Relaxed structures: P-3m1 HfS2(0001) on Fm-3m Mg2Sn(111)

7 cells of HfS2(0001) on 4 of Mg2Sn(111), with [41-50] along [10-1]; the film is strained by −0.8% and −0.8% in the plane and +0.7% along its normal. The learned potential PET-MAD placed the film on the substrate, for up to three pairs of terminations. DFT then relaxed up to 6 Å on each side of the interface, with the rest of the substrate held and the rest of the film rigid, and the same atoms of each slab alone.

The interface (28 Hf, 48 Mg, 56 S and 24 Sn atoms), relaxed in r2SCAN+rVV10:
156
Lattice="9.5282 0 0 -4.7641 8.2516 0 0 0 57.6" pbc="T T F"
Mg 0.002 -0.001 6.694
Mg 4.766 -0.001 6.694
Mg -2.38 4.125 6.694
Mg 2.384 4.125 6.694
Sn 2.382 1.374 7.344
Sn 7.146 1.374 7.344
Sn 0 5.5 7.344
Sn 4.764 5.5 7.344
Mg 0.003 2.749 8.432
Mg 4.767 2.749 8.432
Mg -2.379 6.875 8.432
Mg 2.385 6.875 8.432
Mg 2.385 1.374 10.316
Mg 7.149 1.374 10.316
Mg 0.003 5.5 10.316
Mg 4.767 5.5 10.316
Sn 0 2.75 11.322
Sn 4.764 2.75 11.322
Sn -2.382 6.876 11.322
Sn 2.382 6.876 11.322
Mg 0 0 12.295
Mg 4.764 0 12.295
Mg -2.382 4.126 12.295
Mg 2.382 4.126 12.295
Mg 0 2.75 14.24
Mg 4.764 2.75 14.24
Mg -2.382 6.876 14.24
Mg 2.382 6.876 14.24
Sn 0 0 15.212
Sn 4.764 0 15.212
Sn -2.382 4.126 15.212
Sn 2.382 4.126 15.212
Mg 2.382 1.375 16.184
Mg 7.146 1.375 16.184
Mg 0 5.501 16.184
Mg 4.764 5.501 16.184
Mg 0 0 18.129
Mg 4.764 0 18.129
Mg -2.382 4.126 18.129
Mg 2.382 4.126 18.129
Sn 2.382 1.375 19.102
Sn 7.146 1.375 19.102
Sn 0 5.501 19.102
Sn 4.764 5.501 19.102
Mg 0 2.75 20.074
Mg 4.764 2.75 20.074
Mg -2.382 6.876 20.074
Mg 2.382 6.876 20.074
Mg 2.382 1.375 22.019
Mg 7.146 1.375 22.019
Mg 0 5.501 22.019
Mg 4.764 5.501 22.019
Sn 0 2.75 22.992
Sn 4.764 2.75 22.992
Sn -2.382 6.876 22.992
Sn 2.382 6.876 22.992
Mg -2.373 4.116 24.035
Mg 2.394 4.109 24.019
Mg -4.753 8.248 24.032
Mg 0 8.243 24.025
Mg -0.013 2.739 25.967
Mg 4.74 2.719 25.962
Mg -2.426 6.878 25.974
Mg 2.35 6.87 25.968
Sn 0.001 0.014 26.925
Sn 2.394 4.068 26.89
Sn -0.053 8.227 26.909
Sn 7.134 4.096 26.951
Mg 0.065 5.455 27.883
Mg 4.742 5.506 27.891
Mg 7.122 1.267 27.968
Mg 2.425 1.327 28.201
S 6.298 0.366 30.308
S 0.167 1.537 30.337
S 3.543 2.666 30.315
S 0.794 5.057 30.314
S 4.242 6.211 30.311
S -1.918 7.428 30.318
S 6.956 3.867 30.38
Hf 5.603 2.31 31.844
Hf 2.86 4.643 31.818
Hf -3.241 5.817 31.837
Hf 0.126 7.036 31.811
Hf 3.568 8.21 31.824
Hf 2.177 1.12 31.869
Hf -0.56 3.474 31.851
S 2.173 6.621 33.215
S 4.226 0.721 33.273
S 7.624 1.887 33.286
S 1.498 3.103 33.274
S 4.869 4.265 33.264
S -1.213 5.469 33.276
S -3.959 7.785 33.273
S 6.237 0.318 36.259
S 0.111 1.497 36.259
S 3.514 2.675 36.259
S 6.917 3.854 36.259
S 0.792 5.033 36.259
S 4.195 6.212 36.259
S -1.93 7.391 36.259
Hf 2.154 1.105 37.709
Hf 5.557 2.284 37.709
Hf -0.569 3.463 37.709
Hf 2.834 4.642 37.709
Hf -3.291 5.821 37.709
Hf 0.112 7 37.709
Hf 3.515 8.178 37.709
S 4.194 0.712 39.159
S 7.597 1.891 39.159
S 1.472 3.07 39.159
S 4.875 4.248 39.159
S -1.25 5.427 39.159
S 2.153 6.606 39.159
S -3.973 7.785 39.159
S 6.237 0.318 42.186
S 0.111 1.497 42.186
S 3.514 2.675 42.186
S 6.917 3.854 42.186
S 0.792 5.033 42.186
S 4.195 6.212 42.186
S -1.93 7.391 42.186
Hf 2.154 1.105 43.636
Hf 5.557 2.284 43.636
Hf -0.569 3.463 43.636
Hf 2.834 4.642 43.636
Hf -3.291 5.821 43.636
Hf 0.112 7 43.636
Hf 3.515 8.178 43.636
S 4.194 0.712 45.086
S 7.597 1.891 45.086
S 1.472 3.07 45.086
S 4.875 4.248 45.086
S -1.25 5.427 45.086
S 2.153 6.606 45.086
S -3.973 7.785 45.086
S 6.241 0.314 48.095
S 0.116 1.493 48.095
S 3.518 2.672 48.095
S 6.921 3.85 48.095
S 0.796 5.029 48.095
S 4.199 6.208 48.095
S -1.926 7.387 48.095
Hf 2.163 1.097 49.543
Hf 5.566 2.276 49.543
Hf -0.559 3.455 49.543
Hf 2.844 4.634 49.543
Hf -3.282 5.813 49.543
Hf 0.121 6.991 49.543
Hf 3.524 8.17 49.543
S 4.2 0.71 50.992
S 7.603 1.889 50.992
S 1.478 3.067 50.992
S 4.881 4.246 50.992
S -1.245 5.425 50.992
S 2.158 6.604 50.992
S -3.967 7.783 50.992

The strained slab of P-3m1 HfS2(0001) alone (28 Hf and 56 S atoms), relaxed in r2SCAN+rVV10:
84
Lattice="9.5282 0 0 -4.7641 8.2516 0 0 0 34.56" pbc="T T F"
S 6.227 0.276 6.965
S 0.101 1.455 6.965
S 3.504 2.634 6.965
S 6.907 3.812 6.965
S 0.782 4.991 6.965
S 4.185 6.17 6.965
S -1.941 7.349 6.965
Hf 2.144 1.061 8.415
Hf 5.547 2.24 8.415
Hf -0.578 3.419 8.415
Hf 2.825 4.597 8.415
Hf -3.3 5.776 8.415
Hf 0.103 6.955 8.415
Hf 3.506 8.134 8.415
S 4.184 0.67 9.861
S 7.587 1.849 9.861
S 1.462 3.028 9.861
S 4.865 4.207 9.861
S -1.26 5.386 9.861
S 2.143 6.564 9.861
S -3.983 7.743 9.861
S 6.227 0.282 12.862
S 0.102 1.461 12.862
S 3.504 2.64 12.862
S 6.907 3.818 12.862
S 0.782 4.997 12.862
S 4.185 6.176 12.862
S -1.94 7.355 12.862
Hf 2.144 1.07 14.312
Hf 5.547 2.248 14.312
Hf -0.578 3.427 14.312
Hf 2.825 4.606 14.312
Hf -3.301 5.785 14.312
Hf 0.102 6.964 14.312
Hf 3.505 8.143 14.312
S 4.185 0.676 15.762
S 7.588 1.855 15.762
S 1.462 3.034 15.762
S 4.865 4.213 15.762
S -1.26 5.391 15.762
S 2.143 6.57 15.762
S -3.982 7.749 15.762
S 6.227 0.282 18.788
S 0.102 1.461 18.788
S 3.504 2.64 18.788
S 6.907 3.818 18.788
S 0.782 4.997 18.788
S 4.185 6.176 18.788
S -1.94 7.355 18.788
Hf 2.144 1.07 20.238
Hf 5.547 2.248 20.238
Hf -0.578 3.427 20.238
Hf 2.825 4.606 20.238
Hf -3.301 5.785 20.238
Hf 0.102 6.964 20.238
Hf 3.505 8.143 20.238
S 4.185 0.676 21.688
S 7.588 1.855 21.688
S 1.462 3.034 21.688
S 4.865 4.213 21.688
S -1.26 5.391 21.688
S 2.143 6.57 21.688
S -3.982 7.749 21.688
S 6.231 0.278 24.697
S 0.106 1.457 24.697
S 3.509 2.636 24.697
S 6.912 3.815 24.697
S 0.786 4.993 24.697
S 4.189 6.172 24.697
S -1.936 7.351 24.697
Hf 2.153 1.062 26.145
Hf 5.556 2.24 26.145
Hf -0.569 3.419 26.145
Hf 2.834 4.598 26.145
Hf -3.292 5.777 26.145
Hf 0.111 6.956 26.145
Hf 3.514 8.134 26.145
S 4.19 0.674 27.595
S 7.593 1.853 27.595
S 1.468 3.032 27.595
S 4.871 4.21 27.595
S -1.254 5.389 27.595
S 2.149 6.568 27.595
S -3.977 7.747 27.595
